Relaxed structures from a DFT study of Ca on In's site at the coherent twin boundary on (111) in InP (F-43m); a rotation twin

They can include metastable forms, forms that only their symmetry keeps from distorting, and reference structures, such as a clean host or a free molecule. Many lattices were held, and may come from another functional. Learned potentials proposed many of the starting structures, and made any amorphous part.

A periodic cell with the fault and a point defect at one site (1 Ca, 119 In and 120 P atoms, charge -1), relaxed in r2SCAN:
240
Lattice="12.6145 -7.283 0 0 14.566 0 0 0 34.3467" pbc="T T T"
In 0 0 0.003
In 4.204 0 0.005
In 8.404 0.005 -0.002
In 12.613 -0.007 -0.002
In 2.102 3.64 0.005
In 10.518 3.644 -0.003
In 4.206 7.276 -0.002
In 8.415 7.287 -0.002
In 6.3 10.927 -0.002
P 10.483 -3.626 2.525
P 6.334 3.657 2.525
P 2.102 10.891 2.525
P 6.297 -3.635 2.567
P 0.008 0.005 2.567
P 4.195 0.005 2.568
P 8.399 0.005 2.567
P 2.102 3.63 2.568
P 10.522 3.647 2.567
P 0 7.27 2.567
P 4.205 7.271 2.567
P 8.42 7.288 2.567
In 8.402 -4.848 3.424
In 12.574 -4.833 3.416
In 6.293 -1.206 3.44
In 10.501 -1.213 3.424
In 4.244 2.45 3.417
In 8.416 2.436 3.424
In 2.103 6.053 3.44
In 6.318 6.07 3.424
In 10.526 6.076 3.44
In 0.004 9.7 3.424
In 4.201 9.701 3.424
In 2.102 13.305 3.416
P 12.496 -4.787 5.944
P 4.323 2.496 5.945
P 2.102 13.216 5.944
P 6.29 -1.204 6.013
P 10.48 -1.189 5.995
P 8.447 2.442 5.995
P 12.61 2.387 5.995
P 2.103 6.05 6.013
P 6.339 6.093 5.995
P 10.529 6.078 6.013
P 4.211 9.671 5.995
P 8.373 9.726 5.995
In 10.485 -6.035 6.841
In 12.571 -2.422 6.84
In 6.335 1.25 6.841
In 4.25 4.861 6.842
In 0.017 12.097 6.841
In 4.188 12.097 6.84
In 8.393 -2.418 6.855
Ca 2.103 1.214 6.89
In 10.512 1.214 6.868
In 8.426 4.864 6.856
In 2.103 8.478 6.855
In 6.308 8.496 6.867
P 10.518 -6.059 9.438
P 8.407 -2.426 9.443
P 12.609 -2.436 9.438
P 6.303 1.223 9.439
P 4.212 4.846 9.44
P 8.414 4.857 9.444
P 2.103 8.493 9.443
P 0.012 12.137 9.439
P 4.195 12.138 9.438
P 10.513 1.213 9.453
P 6.308 8.497 9.453
P 2.103 1.214 9.624
In 8.417 -4.856 10.294
In 2.103 -1.212 10.349
In 6.298 -1.209 10.279
In 10.517 -1.22 10.293
In 0.003 2.427 10.348
In 4.204 2.426 10.35
In 8.404 2.427 10.294
In 2.103 6.059 10.279
In 6.305 6.064 10.294
In 10.522 6.075 10.279
In 0.004 9.717 10.294
In 4.203 9.717 10.293
P 8.406 -4.849 12.877
P 12.592 -4.841 12.926
P 6.302 -1.21 12.866
P 10.506 -1.213 12.877
P 4.23 2.442 12.927
P 8.415 2.434 12.878
P 2.104 6.063 12.866
P 6.316 6.07 12.877
P 10.519 6.072 12.866
P 0.004 9.704 12.877
P 4.203 9.704 12.877
P 2.104 13.324 12.926
In 6.301 -3.637 13.722
In 0.003 0.001 13.735
In 4.204 0.001 13.736
In 8.403 0.004 13.723
In 2.104 3.639 13.736
In 10.52 3.646 13.723
In 0.001 7.275 13.722
In 4.206 7.275 13.722
In 8.418 7.287 13.723
In 10.494 -3.631 13.756
In 6.327 3.653 13.757
In 2.103 10.903 13.757
P 6.305 -3.64 16.305
P 10.503 -3.635 16.332
P 4.208 -0.001 16.318
P 8.408 0.002 16.306
P 2.103 3.644 16.318
P 6.319 3.648 16.333
P 10.516 3.643 16.306
P 0 7.281 16.305
P 4.206 7.28 16.305
P 8.413 7.285 16.305
P 12.613 7.282 16.317
P 2.103 10.913 16.332
In 10.512 -6.068 17.168
In 4.206 -2.429 17.168
In 8.4 -2.422 17.172
In 2.103 1.214 17.165
In 6.309 1.215 17.168
In 10.513 1.214 17.157
In -0.001 4.856 17.168
In 4.207 4.856 17.168
In 8.421 4.862 17.172
In 2.103 8.485 17.172
In 6.308 8.497 17.157
In 0.001 12.137 17.168
P 10.511 -6.069 19.746
P 4.206 -2.428 19.746
P 8.406 -2.425 19.748
P 2.103 1.214 19.744
P 6.309 1.214 19.746
P 10.512 1.214 19.738
P 0 4.857 19.746
P 4.206 4.857 19.746
P 8.414 4.858 19.749
P 2.103 8.492 19.749
P 6.308 8.497 19.738
P 0 12.138 19.746
In 8.408 -4.855 20.598
In 2.103 -1.214 20.598
In 6.305 -1.212 20.604
In 10.511 -1.212 20.598
In 0 2.428 20.598
In 4.205 2.428 20.598
In 8.412 2.428 20.598
In 2.103 6.066 20.604
In 6.309 6.071 20.598
In 10.515 6.071 20.604
In 0 9.709 20.598
In 4.206 9.709 20.598
P 8.409 -4.855 23.173
P 2.102 -1.214 23.173
P 6.306 -1.213 23.178
P 10.512 -1.213 23.173
P -0.001 2.428 23.173
P 4.205 2.428 23.173
P 8.41 2.428 23.173
P 2.102 6.068 23.178
P 6.308 6.07 23.173
P 10.513 6.07 23.178
P 0 9.71 23.173
P 4.205 9.71 23.173
In 6.307 -3.642 24.036
In 10.511 -3.641 24.035
In 0.001 0.001 24.035
In 4.203 0.001 24.035
In 8.41 0.001 24.036
In 2.102 3.64 24.035
In 6.308 3.642 24.036
In 10.512 3.641 24.036
In -0.001 7.283 24.036
In 4.206 7.283 24.036
In 8.409 7.284 24.036
In 2.102 10.924 24.035
P 6.307 -3.642 26.615
P 10.512 -3.641 26.615
P 0.002 0.001 26.614
P 4.203 0.001 26.613
P 8.41 0.001 26.614
P 2.102 3.639 26.613
P 6.308 3.642 26.616
P 10.512 3.641 26.615
P -0.001 7.283 26.615
P 4.206 7.283 26.614
P 8.409 7.284 26.614
P 2.102 10.924 26.615
In 8.409 -4.855 27.475
In 2.102 -1.214 27.474
In 6.306 -1.213 27.468
In 10.512 -1.213 27.475
In 0 2.428 27.475
In 4.205 2.428 27.474
In 8.41 2.428 27.475
In 2.103 6.067 27.468
In 6.307 6.07 27.475
In 10.514 6.07 27.468
In 0 9.71 27.475
In 4.205 9.711 27.475
P 8.408 -4.855 30.045
P 2.102 -1.213 30.044
P 6.302 -1.211 30.036
P 10.511 -1.213 30.045
P 0 2.427 30.044
P 4.204 2.427 30.044
P 8.41 2.428 30.045
P 2.102 6.064 30.036
P 6.308 6.07 30.045
P 10.516 6.072 30.036
P -0.001 9.709 30.045
P 4.205 9.71 30.045
In 10.512 -6.069 30.905
In 4.205 -2.427 30.905
In 8.403 -2.424 30.898
In 2.102 1.214 30.911
In 6.307 1.214 30.905
In 10.512 1.214 30.912
In 0 4.855 30.906
In 4.204 4.855 30.906
In 8.416 4.859 30.898
In 2.102 8.489 30.898
In 6.307 8.497 30.912
In 0 12.138 30.905
P 10.514 -6.068 33.472
P 4.202 -2.426 33.472
P 8.393 -2.418 33.464
P 2.102 1.214 33.479
P 6.304 1.215 33.472
P 10.512 1.213 33.482
P 0 4.852 33.473
P 4.204 4.852 33.472
P 8.425 4.864 33.464
P 2.102 8.478 33.464
P 6.307 8.497 33.482
P 0.002 12.139 33.472
In 10.496 -3.633 34.314
In 6.323 3.65 34.314
In 2.102 10.906 34.314

A periodic cell with the fault and a point defect at one site (1 Ca, 119 In and 120 P atoms, charge -1), relaxed in r2SCAN:
240
Lattice="12.6145 -7.283 0 0 14.566 0 0 0 34.3467" pbc="T T T"
In 4.205 0.003 0
In 2.106 3.639 0
In 6.304 3.639 -0.001
P 10.506 -3.636 2.556
P 0.003 0.001 2.563
P 4.205 0.007 2.569
P 8.408 0.001 2.562
P 12.607 0.003 2.555
P 2.109 3.638 2.569
P 6.301 3.638 2.568
P 10.519 3.647 2.556
P 4.205 7.28 2.562
P 8.418 7.285 2.556
P 2.104 10.916 2.556
P 6.306 10.916 2.555
In 8.41 -4.856 3.426
In 12.609 -4.848 3.416
In 6.305 -1.224 3.416
In 10.509 -1.212 3.43
In 8.416 2.435 3.416
In 2.093 6.071 3.416
In 6.317 6.071 3.416
In 10.516 6.071 3.43
In 0 9.71 3.426
In 4.205 9.706 3.43
In 2.106 13.343 3.416
In 4.205 2.427 3.472
P 8.411 -4.855 5.992
P 12.6 -4.845 5.977
P 6.307 -1.232 5.977
P 10.51 -1.212 5.999
P 4.205 2.428 6.039
P 8.426 2.438 5.977
P 2.087 6.078 5.977
P 6.324 6.077 5.977
P 10.515 6.071 5.999
P 0.001 9.711 5.992
P 4.205 9.708 5.999
P 2.104 13.334 5.977
In 10.512 -6.066 6.865
In 4.206 -2.429 6.87
In 8.409 -2.43 6.865
In 2.064 1.191 6.854
In 6.348 1.191 6.853
In 10.514 1.217 6.865
In 0 4.856 6.87
In 4.206 4.901 6.853
In 8.412 4.856 6.87
In 2.1 8.496 6.865
In 6.311 8.496 6.865
In 0.003 12.136 6.865
P 8.44 -2.454 9.442
P 4.206 -2.413 9.449
P 1.964 1.134 9.384
P 6.449 1.133 9.384
P 10.551 1.203 9.442
P 0.013 4.849 9.449
P 8.399 4.849 9.449
P 12.587 4.829 9.442
P 4.206 5.018 9.384
P 2.094 8.536 9.442
P 6.318 8.536 9.442
P 10.475 8.486 9.442
In 8.411 -4.855 10.311
In 12.585 -4.882 10.282
In 6.347 -1.227 10.282
In 10.526 -1.221 10.291
Ca 4.206 2.429 10.258
In 8.442 2.401 10.282
In 2.111 6.11 10.282
In 6.301 6.11 10.282
In 10.501 6.063 10.292
In 0.001 9.712 10.311
In 4.206 9.725 10.291
In 2.064 13.339 10.282
P 8.41 -4.855 12.888
P 2.112 -1.212 12.872
P 6.299 -1.212 12.871
P 10.511 -1.213 12.873
P 0.006 2.435 12.871
P 8.405 2.435 12.872
P 2.1 6.061 12.871
P 6.311 6.062 12.872
P 10.514 6.071 12.873
P 0.001 9.711 12.888
P 4.205 9.709 12.873
P 4.206 2.428 13.006
In 6.305 -3.634 13.726
In 10.52 -3.642 13.727
In 0.008 0.005 13.717
In 8.403 0.005 13.717
In 10.505 3.641 13.727
In 0.005 7.277 13.726
In 4.205 7.275 13.717
In 8.406 7.277 13.727
In 2.106 10.932 13.727
In 4.205 0.014 13.77
In 2.114 3.635 13.77
In 6.297 3.636 13.77
P 10.509 -3.636 16.311
P 0.004 0.002 16.303
P 4.205 -0.023 16.348
P 8.406 0.002 16.303
P 12.609 0.001 16.31
P 10.515 3.647 16.311
P 2.082 3.654 16.348
P 6.328 3.654 16.348
P 4.205 7.279 16.303
P 8.415 7.284 16.311
P 2.105 10.92 16.311
P 6.305 10.92 16.31
In 10.517 -6.066 17.158
In 8.404 -2.425 17.158
In 12.599 -2.419 17.186
In 2.104 1.215 17.166
In 6.305 1.215 17.166
In 10.507 1.217 17.158
In 4.205 4.853 17.166
In 8.425 4.864 17.186
In 2.101 8.491 17.158
In 6.307 8.491 17.158
In 0.005 12.141 17.158
In 4.205 12.121 17.186
P 10.513 -6.068 19.741
P 8.407 -2.427 19.741
P 2.1 1.213 19.748
P 6.308 1.213 19.749
P 10.51 1.215 19.741
P 4.204 4.857 19.749
P 2.102 8.494 19.741
P 6.307 8.494 19.741
P 0.001 12.139 19.741
P 12.606 -2.423 19.762
P 8.417 4.86 19.762
P 4.204 12.129 19.762
In 8.409 -4.855 20.593
In 12.613 -4.855 20.601
In 2.101 -1.215 20.601
In 6.307 -1.214 20.601
In 10.503 -1.209 20.604
In 4.204 2.427 20.597
In 8.41 2.427 20.601
In 2.101 6.069 20.601
In 6.307 6.069 20.601
In 10.519 6.074 20.604
In -0.001 9.711 20.593
In 4.204 9.701 20.604
P 8.409 -4.856 23.172
P 12.613 -4.856 23.178
P 6.307 -1.215 23.178
P 10.508 -1.212 23.18
P 4.204 2.427 23.176
P 8.409 2.427 23.178
P 2.102 6.069 23.178
P 6.306 6.069 23.178
P 10.515 6.071 23.18
P -0.001 9.71 23.172
P 4.204 9.706 23.18
P 2.101 13.351 23.178
In 10.51 -3.642 24.035
In 0.001 0.001 24.041
In 4.204 -0.001 24.035
In 8.407 0 24.042
In 12.613 0 24.035
In 2.101 3.641 24.035
In 6.306 3.641 24.035
In 10.512 3.641 24.035
In 4.204 7.28 24.042
In 8.409 7.283 24.035
In 2.101 10.923 24.035
In 6.307 10.923 24.035
P 6.307 -3.642 26.617
P 10.511 -3.642 26.617
P 0 0 26.622
P 4.204 0 26.617
P 8.409 0 26.622
P 2.102 3.641 26.617
P 6.306 3.641 26.617
P 10.512 3.641 26.617
P -0.001 7.283 26.617
P 4.204 7.282 26.622
P 8.409 7.283 26.617
P 2.101 10.924 26.617
In 8.409 -4.856 27.474
In 2.103 -1.215 27.474
In 6.306 -1.215 27.475
In 10.512 -1.215 27.475
In 0 2.428 27.474
In 4.204 2.427 27.475
In 8.409 2.428 27.475
In 2.101 6.068 27.475
In 6.308 6.068 27.475
In 10.511 6.068 27.474
In 0 9.71 27.474
In 4.204 9.711 27.475
P 8.409 -4.856 30.046
P 2.103 -1.214 30.047
P 6.306 -1.214 30.047
P 10.513 -1.215 30.047
P 0.001 2.428 30.047
P 4.204 2.427 30.047
P 8.408 2.428 30.047
P 2.102 6.067 30.047
P 6.307 6.067 30.047
P 10.511 6.068 30.047
P 0 9.71 30.046
P 4.204 9.711 30.047
In 10.513 -6.07 30.905
In 4.204 -2.427 30.909
In 8.409 -2.428 30.905
In 2.102 1.213 30.908
In 6.307 1.213 30.908
In 10.511 1.213 30.905
In 0.001 4.854 30.909
In 4.204 4.854 30.908
In 8.409 4.854 30.909
In 2.102 8.495 30.905
In 6.307 8.495 30.905
In 0 12.138 30.905
P 10.514 -6.068 33.475
P 4.205 -2.425 33.48
P 8.407 -2.427 33.474
P 2.103 1.213 33.479
P 6.307 1.213 33.479
P 10.509 1.215 33.474
P 0.002 4.853 33.48
P 4.205 4.854 33.479
P 8.408 4.854 33.48
P 2.102 8.493 33.474
P 6.308 8.493 33.474
P 0.003 12.139 33.475
In 10.509 -3.639 34.335
In 0 0 34.341
In 8.41 0 34.341
In 12.611 0 34.335
In 10.515 3.644 34.335
In 4.205 7.282 34.341
In 8.414 7.283 34.335
In 2.104 10.92 34.335
In 6.306 10.92 34.335

A periodic cell with the fault and a point defect at one site (1 Ca, 119 In and 120 P atoms, charge -1), relaxed in r2SCAN:
240
Lattice="12.6145 -7.283 0 0 14.566 0 0 0 34.3467" pbc="T T T"
In 0.013 0.008 0.003
In 8.397 0.009 0.003
In 4.206 7.27 0.003
P 4.205 -0.141 2.509
P 1.983 3.712 2.51
P 6.429 3.713 2.509
P 10.478 -3.627 2.563
P 0.014 0.008 2.576
P 8.397 0.009 2.576
P 12.585 0.022 2.563
P 10.548 3.656 2.564
P 4.205 7.269 2.576
P 8.44 7.306 2.563
P 2.097 10.887 2.564
P 6.313 10.888 2.563
In 8.41 -4.855 3.426
In 12.589 -4.824 3.403
In 6.295 -1.251 3.403
In 10.497 -1.205 3.421
Ca 4.207 2.426 3.436
In 8.436 2.459 3.403
In 2.065 6.077 3.403
In 6.347 6.078 3.403
In 10.528 6.078 3.421
In 0 9.71 3.427
In 4.205 9.695 3.421
In 2.115 13.314 3.403
P 8.41 -4.855 6.005
P 2.102 -1.206 5.995
P 6.309 -1.206 5.995
P 10.514 -1.215 6.002
P 0.007 2.423 5.995
P 8.404 2.423 5.995
P 2.11 6.066 5.995
P 6.301 6.066 5.995
P 10.512 6.068 6.002
P 0.001 9.71 6.005
P 4.206 9.712 6.002
P 4.205 2.428 6.169
In 10.52 -6.065 6.853
In 4.206 -2.419 6.851
In 8.403 -2.423 6.853
In 2.107 1.216 6.907
In 6.304 1.216 6.907
In 10.505 1.218 6.853
In 0.008 4.851 6.851
In 4.206 4.852 6.907
In 8.403 4.851 6.851
In 2.103 8.488 6.853
In 6.308 8.488 6.853
In 0.008 12.143 6.853
P 4.205 -2.426 9.445
P 8.412 -2.43 9.444
P 10.515 1.212 9.444
P 0.003 4.853 9.445
P 8.408 4.853 9.445
P 2.102 8.498 9.444
P 6.308 8.498 9.444
P 10.511 8.495 9.444
P -0.001 12.136 9.444
P 2.083 1.201 9.49
P 6.328 1.201 9.49
P 4.205 4.878 9.49
In 8.41 -4.856 10.294
In 12.603 -4.853 10.313
In 6.311 -1.227 10.313
In 10.514 -1.216 10.293
In 4.205 2.427 10.278
In 8.422 2.43 10.313
In 2.094 6.077 10.313
In 6.316 6.077 10.313
In 10.511 6.067 10.293
In 0 9.71 10.294
In 4.205 9.712 10.293
In 2.099 13.339 10.313
P 8.411 -4.856 12.876
P 12.61 -4.852 12.89
P 6.307 -1.221 12.89
P 10.511 -1.214 12.875
P 4.206 2.427 12.869
P 8.416 2.431 12.89
P 2.097 6.071 12.89
P 6.314 6.071 12.89
P 10.514 6.069 12.875
P 0.001 9.71 12.876
P 4.205 9.708 12.875
P 2.104 13.345 12.89
In 10.508 -3.639 13.737
In 0.001 -0.001 13.732
In 4.206 0.003 13.731
In 8.41 -0.001 13.732
In 12.609 0.002 13.736
In 2.107 3.639 13.731
In 6.305 3.639 13.731
In 10.518 3.644 13.737
In 4.205 7.282 13.732
In 8.416 7.285 13.737
In 2.104 10.917 13.737
In 6.307 10.917 13.736
P 10.51 -3.641 16.314
P 0.001 -0.001 16.311
P 4.205 0 16.31
P 8.41 -0.001 16.311
P 12.613 0.001 16.313
P 2.103 3.64 16.31
P 6.307 3.64 16.31
P 10.515 3.642 16.314
P 4.205 7.282 16.311
P 8.412 7.284 16.314
P 2.103 10.921 16.314
P 6.308 10.921 16.313
In 10.514 -6.069 17.169
In 4.205 -2.428 17.164
In 8.408 -2.428 17.168
In 2.103 1.213 17.166
In 6.307 1.213 17.166
In 10.511 1.214 17.168
In 0 4.855 17.164
In 4.205 4.854 17.166
In 8.41 4.854 17.165
In 2.103 8.494 17.169
In 6.307 8.494 17.168
In 0.002 12.139 17.169
P 10.513 -6.07 19.744
P 4.205 -2.428 19.74
P 8.409 -2.428 19.743
P 2.103 1.213 19.742
P 6.307 1.213 19.742
P 10.512 1.214 19.743
P 0 4.855 19.74
P 4.205 4.855 19.742
P 8.41 4.855 19.74
P 2.103 8.496 19.743
P 6.307 8.496 19.743
P 0.001 12.138 19.744
In 8.41 -4.856 20.6
In 2.104 -1.214 20.599
In 6.306 -1.214 20.599
In 10.512 -1.215 20.6
In 0.001 2.428 20.599
In 4.205 2.427 20.599
In 8.409 2.428 20.599
In 2.102 6.067 20.599
In 6.308 6.068 20.599
In 10.511 6.068 20.6
In 0 9.71 20.6
In 4.205 9.711 20.6
P 8.409 -4.856 23.171
P 2.104 -1.215 23.171
P 6.305 -1.215 23.17
P 10.512 -1.214 23.172
P 0 2.43 23.17
P 4.205 2.427 23.171
P 8.409 2.429 23.171
P 2.101 6.068 23.171
P 6.308 6.068 23.171
P 10.511 6.069 23.172
P 0 9.71 23.172
P 4.205 9.711 23.172
In 6.307 -3.642 24.037
In 10.511 -3.642 24.037
In 0.001 0.001 24.03
In 4.204 0 24.037
In 8.408 0.001 24.03
In 2.103 3.641 24.037
In 6.306 3.641 24.037
In 10.512 3.641 24.037
In 0 7.283 24.037
In 4.204 7.281 24.03
In 8.409 7.283 24.037
In 2.101 10.924 24.037
P 6.307 -3.642 26.614
P 10.511 -3.641 26.614
P 0.004 0.003 26.604
P 4.204 0.001 26.613
P 8.405 0.003 26.605
P 2.103 3.641 26.613
P 6.306 3.642 26.613
P 10.513 3.642 26.614
P -0.001 7.284 26.614
P 4.204 7.278 26.605
P 8.41 7.284 26.614
P 2.101 10.924 26.614
In 8.409 -4.855 27.479
In 2.102 -1.213 27.473
In 6.307 -1.212 27.473
In 10.505 -1.21 27.465
In 0 2.428 27.473
In 4.205 2.428 27.479
In 8.409 2.428 27.473
In 2.103 6.07 27.473
In 6.306 6.07 27.473
In 10.519 6.074 27.466
In 0 9.711 27.479
In 4.204 9.703 27.465
P 8.409 -4.854 30.048
P 2.104 -1.211 30.039
P 6.304 -1.211 30.039
P 10.496 -1.204 30.031
P 0.002 2.43 30.039
P 4.204 2.429 30.046
P 8.407 2.43 30.04
P 2.103 6.067 30.039
P 6.306 6.068 30.04
P 10.528 6.079 30.031
P -0.001 9.711 30.049
P 4.204 9.693 30.031
In 10.516 -6.064 30.911
In 8.403 -2.424 30.911
In 12.599 -2.418 30.88
In 2.103 1.215 30.916
In 6.306 1.215 30.917
In 10.507 1.219 30.911
In 4.205 4.856 30.917
In 8.425 4.866 30.88
In 2.101 8.491 30.911
In 6.308 8.492 30.911
In 0.006 12.141 30.911
In 4.205 12.121 30.879
P 12.586 -2.41 33.437
P 8.438 4.873 33.437
P 4.205 12.107 33.437
P 10.521 -6.062 33.48
P 8.4 -2.421 33.48
P 2.111 1.22 33.48
P 6.298 1.221 33.481
P 10.503 1.22 33.48
P 4.205 4.847 33.481
P 2.102 8.487 33.48
P 6.308 8.488 33.48
P 0.009 12.144 33.48
In 10.506 -3.632 34.338
In 4.205 -0.045 34.327
In 12.605 0.002 34.338
In 2.062 3.666 34.328
In 6.348 3.667 34.328
In 10.518 3.651 34.338
In 8.42 7.285 34.338
In 2.107 10.917 34.338
In 6.303 10.917 34.338

A periodic cell with the fault and a point defect at one site (1 Ca, 119 In and 120 P atoms, charge -1), relaxed in r2SCAN:
240
Lattice="12.6145 -7.283 0 0 14.566 0 0 0 34.3467" pbc="T T T"
P 6.308 -3.642 2.563
P 10.513 -3.643 2.565
P 0 0 2.565
P 4.204 -0.001 2.565
P 8.41 0 2.552
P 2.102 3.64 2.565
P 6.307 3.641 2.563
P 10.513 3.642 2.565
P 0 7.283 2.563
P 4.205 7.282 2.552
P 8.411 7.282 2.565
P 2.102 10.925 2.565
In 8.409 -4.856 3.428
In 2.101 -1.214 3.431
In 6.311 -1.212 3.42
In 10.509 -1.212 3.42
In 0 2.426 3.432
In 4.205 2.427 3.428
In 8.41 2.423 3.42
In 2.106 6.07 3.42
In 6.304 6.07 3.42
In 10.514 6.069 3.432
In 0 9.71 3.428
In 4.205 9.706 3.42
P 8.411 -4.856 5.996
P 2.105 -1.215 5.998
P 6.317 -1.212 5.986
P 10.506 -1.207 5.986
P 0 2.429 5.998
P 4.204 2.427 5.996
P 8.408 2.418 5.986
P 2.11 6.076 5.986
P 6.298 6.071 5.986
P 10.511 6.068 5.998
P 0.001 9.712 5.996
P 4.208 9.701 5.986
In 4.219 -2.435 6.837
In 8.397 4.848 6.838
In 0.001 4.87 6.838
In 10.512 -6.069 6.873
In 8.413 -2.429 6.867
In 2.104 1.214 6.873
In 6.305 1.212 6.866
In 10.513 1.217 6.867
In 4.202 4.853 6.867
In 2.103 8.5 6.867
In 6.311 8.495 6.867
In 0.001 12.137 6.873
P 10.522 -6.074 9.444
P 4.234 -2.444 9.401
P 8.42 -2.432 9.442
P 2.094 1.209 9.443
P 6.299 1.208 9.442
P 10.512 1.225 9.442
P 8.381 4.839 9.402
P 0 4.889 9.402
P 4.195 4.851 9.442
P 2.104 8.507 9.442
P 6.316 8.49 9.442
P 0.001 12.149 9.443
In 8.422 -4.862 10.31
In 2.143 -1.237 10.291
In 6.313 -1.222 10.3
In 10.517 -1.204 10.3
In 4.193 2.42 10.309
In 8.4 2.427 10.3
In 0 2.474 10.291
In 10.472 6.046 10.29
In 2.098 6.079 10.3
In 6.302 6.061 10.3
In 0.001 9.725 10.309
In 4.215 9.71 10.3
P 2.223 -1.283 12.818
P 0 2.567 12.819
P 10.392 6 12.819
P 8.423 -4.863 12.882
P 6.342 -1.227 12.871
P 10.507 -1.177 12.871
P 4.192 2.421 12.882
P 8.381 2.405 12.871
P 2.108 6.107 12.871
P 6.273 6.056 12.871
P 0 9.726 12.882
P 4.234 9.688 12.871
In 6.322 -3.65 13.726
In 10.524 -3.604 13.711
Ca 0 0 13.747
In 4.231 -0.029 13.71
In 8.41 0 13.737
In 6.293 3.634 13.726
In 10.474 3.634 13.711
In 2.09 3.679 13.71
In 0 7.3 13.726
In 4.205 7.284 13.737
In 8.384 7.254 13.711
In 2.141 10.917 13.711
P 6.305 -3.64 16.308
P 10.51 -3.649 16.303
P 4.199 0.007 16.302
P 8.41 0 16.316
P 2.105 3.634 16.303
P 6.309 3.643 16.308
P 10.52 3.643 16.303
P 0 7.281 16.308
P 4.205 7.283 16.316
P 8.415 7.29 16.303
P 2.094 10.927 16.303
P 0 0 16.482
In 10.515 -6.071 17.212
In 4.197 -2.423 17.151
In 8.415 -2.433 17.158
In 2.099 1.212 17.212
In 6.3 1.212 17.159
In 10.514 1.221 17.159
In 0 4.847 17.152
In 4.2 4.85 17.158
In 8.418 4.86 17.152
In 2.1 8.504 17.159
In 6.314 8.496 17.159
In 0 12.143 17.212
P 4.201 -2.425 19.737
P 8.404 -2.427 19.743
P 6.31 1.218 19.743
P 10.514 1.209 19.743
P -0.001 4.851 19.738
P 4.21 4.856 19.743
P 8.412 4.857 19.738
P 2.1 8.492 19.743
P 6.303 8.501 19.743
P 10.488 -6.055 19.789
P 2.125 1.228 19.789
P -0.001 12.111 19.789
In 8.391 -4.845 20.622
In 2.1 -1.213 20.602
In 6.302 -1.21 20.592
In 10.51 -1.22 20.592
In -0.001 2.426 20.602
In 4.222 2.438 20.622
In 8.414 2.43 20.592
In 2.103 6.063 20.592
In 6.311 6.073 20.592
In 10.513 6.07 20.602
In -0.001 9.689 20.622
In 4.199 9.713 20.592
P 8.399 -4.85 23.197
P 2.103 -1.215 23.183
P 6.305 -1.212 23.174
P 10.511 -1.216 23.174
P -0.001 2.429 23.183
P 4.214 2.433 23.196
P 8.411 2.428 23.174
P 2.102 6.067 23.174
P 6.308 6.07 23.174
P 10.509 6.068 23.183
P -0.001 9.699 23.197
P 4.202 9.711 23.174
In 6.297 -3.636 24.043
In 10.51 -3.641 24.038
In -0.001 0 24.036
In 4.205 0 24.038
In 8.409 0 24.032
In 2.102 3.642 24.038
In 6.316 3.646 24.043
In 10.511 3.64 24.038
In -0.001 7.272 24.043
In 4.204 7.283 24.032
In 8.408 7.283 24.038
In 2.101 10.923 24.038
P 6.303 -3.64 26.626
P 10.511 -3.642 26.622
P -0.001 0 26.621
P 4.204 0 26.623
P 8.409 0 26.618
P 2.102 3.641 26.623
P 6.31 3.643 26.626
P 10.511 3.641 26.623
P -0.001 7.278 26.626
P 4.204 7.282 26.618
P 8.409 7.283 26.623
P 2.102 10.924 26.622
In 8.408 -4.855 27.473
In 2.102 -1.214 27.475
In 6.307 -1.212 27.477
In 10.51 -1.215 27.477
In -0.001 2.427 27.475
In 4.206 2.428 27.473
In 8.411 2.426 27.477
In 2.104 6.068 27.477
In 6.307 6.071 27.477
In 10.512 6.069 27.475
In 0 9.709 27.473
In 4.203 9.709 27.477
P 8.41 -4.856 30.048
P 4.204 2.427 30.048
P 0 9.711 30.048
P 2.102 -1.214 30.05
P 6.307 -1.214 30.051
P 10.511 -1.214 30.051
P 0 2.427 30.05
P 8.409 2.427 30.051
P 2.102 6.069 30.051
P 6.306 6.069 30.051
P 10.512 6.069 30.05
P 4.204 9.71 30.051
In 10.512 -6.069 30.907
In 4.204 -2.428 30.907
In 8.409 -2.429 30.907
In 2.102 1.213 30.907
In 6.306 1.214 30.907
In 10.513 1.214 30.907
In 0 4.855 30.907
In 4.204 4.854 30.907
In 8.41 4.855 30.907
In 2.101 8.497 30.907
In 6.308 8.497 30.907
In 0 12.138 30.907
P 10.512 -6.07 33.48
P 4.204 -2.428 33.48
P 8.41 -2.43 33.479
P 2.102 1.213 33.48
P 6.305 1.214 33.479
P 10.513 1.215 33.479
P 0 4.854 33.48
P 4.204 4.853 33.479
P 8.41 4.855 33.481
P 2.101 8.498 33.479
P 6.309 8.497 33.479
P 0 12.138 33.48
In 6.307 -3.642 34.339
In 10.512 -3.643 34.341
In 0 0 34.341
In 4.204 -0.001 34.341
In 8.41 0 34.331
In 2.102 3.64 34.341
In 6.307 3.641 34.339
In 10.512 3.642 34.341
In 0 7.283 34.34
In 4.205 7.282 34.331
In 8.41 7.283 34.341
In 2.102 10.925 34.341
